Relaxed structures: Ge/Si0.375Ge0.625 on Si0.3125Ge0.6875(001)

Each layer is strained to the substrate's lattice, and an alloy is one quasirandom cell.

Bulk Si0.375Ge0.625, strained in its (001) plane (20 Ge and 12 Si atoms), relaxed in r2SCAN+rVV10:
32
Lattice="7.8941 0 0 0 7.8941 0 0 0 11.0906" pbc="T T T"
Si 3.972 0.004 0.673
Si 7.87 0.001 0.719
Si 0.003 3.947 0.705
Si 3.944 3.944 0.659
Si 5.911 0.025 2.046
Ge 5.91 3.921 2.046
Ge 1.985 3.978 2.051
Ge 1.984 7.864 2.053
Si 5.916 1.948 3.415
Ge 1.977 1.978 3.442
Ge 5.892 5.946 3.436
Si 2.002 5.917 3.463
Ge 3.981 1.973 4.818
Ge 7.859 1.974 4.819
Ge 0.024 5.92 4.826
Si 3.926 5.919 4.823
Ge 0.004 0.003 6.246
Ge 3.974 3.97 6.226
Ge 3.942 7.87 6.209
Ge 7.868 3.944 6.262
Si 5.908 3.954 7.636
Ge 5.907 7.885 7.636
Ge 1.986 0.027 7.66
Ge 1.986 3.921 7.659
Ge 5.89 2 9.027
Ge 5.892 5.892 9.035
Si 2.004 1.971 9.056
Ge 1.999 5.924 9.063
Ge 0.024 1.974 10.425
Si 3.926 1.975 10.424
Si 3.958 5.92 10.445
Ge 7.88 5.921 10.448

A superlattice of the two layers (76 Ge and 20 Si atoms), relaxed in r2SCAN:
96
Lattice="7.8941 0 0 0 7.8941 0 0 0 33.7441" pbc="T T T"
Ge 7.887 3.948 0.7
Ge 3.953 3.973 0.684
Ge 3.947 7.867 0.694
Ge 7.893 7.892 0.71
Ge 1.977 0.001 2.127
Ge 1.977 3.945 2.117
Ge 5.916 3.957 2.128
Ge 5.916 7.883 2.129
Ge 5.917 1.973 3.548
Ge 1.976 1.975 3.553
Ge 1.973 5.918 3.552
Ge 5.92 5.92 3.565
Ge 3.948 1.974 4.984
Ge 7.893 1.974 4.979
Ge 0.001 5.919 4.986
Ge 3.944 5.92 4.986
Ge 0 0.001 6.411
Ge 3.946 0 6.413
Ge 0 3.945 6.412
Ge 3.946 3.946 6.414
Ge 1.973 0.001 7.842
Ge 5.921 0 7.841
Ge 1.973 3.946 7.842
Ge 5.921 3.947 7.841
Ge 1.973 1.974 9.27
Ge 5.92 1.974 9.271
Ge 1.973 5.921 9.27
Ge 5.92 5.92 9.271
Ge 0.001 1.974 10.699
Ge 3.946 1.974 10.699
Ge 0 5.92 10.699
Ge 3.947 5.92 10.7
Ge 0 0.001 12.126
Ge 3.947 0.001 12.128
Ge 0.002 3.947 12.13
Ge 3.946 3.946 12.131
Ge 1.973 0 13.555
Ge 5.922 0.003 13.555
Ge 1.973 3.948 13.565
Ge 5.922 3.945 13.556
Ge 1.971 1.968 14.988
Ge 5.924 1.973 14.989
Ge 1.972 5.927 14.993
Ge 5.923 5.922 14.976
Ge 0.002 1.969 16.428
Ge 3.946 1.969 16.417
Ge 3.957 5.927 16.414
Ge 7.885 5.926 16.417
Si 3.972 0 17.796
Si 3.949 3.949 17.769
Si 0 3.955 17.779
Si 7.872 7.888 17.805
Si 5.919 0.018 19.144
Ge 5.919 3.927 19.141
Ge 1.978 3.98 19.139
Ge 1.978 7.863 19.152
Si 5.921 1.949 20.507
Ge 1.974 1.98 20.538
Ge 5.896 5.947 20.541
Si 2 5.915 20.561
Ge 3.982 1.974 21.913
Ge 7.859 1.975 21.921
Ge 0.026 5.918 21.932
Si 3.925 5.918 21.922
Ge 3.974 3.97 23.329
Ge 3.941 7.87 23.31
Ge 0.005 0.004 23.351
Ge 7.868 3.943 23.369
Si 5.907 3.954 24.742
Ge 5.907 7.885 24.742
Ge 1.988 0.028 24.768
Ge 1.987 3.92 24.766
Ge 5.889 2.001 26.135
Ge 5.891 5.891 26.143
Si 2.005 1.971 26.166
Ge 1.999 5.924 26.173
Ge 0.024 1.975 27.535
Si 3.926 1.975 27.533
Si 3.959 5.92 27.556
Ge 7.88 5.92 27.56
Si 3.974 0.005 28.871
Si 7.868 0.002 28.921
Si 0.004 3.946 28.91
Si 3.943 3.943 28.859
Si 5.908 0.026 30.248
Ge 5.908 3.919 30.249
Ge 1.987 7.863 30.249
Ge 1.987 3.979 30.258
Si 5.913 1.947 31.623
Ge 1.98 1.971 31.645
Ge 5.887 5.947 31.637
Si 2.007 5.924 31.666
Ge 3.978 1.967 33.032
Ge 7.862 1.967 33.022
Ge 0.021 5.925 33.018
Si 3.928 5.925 33.031
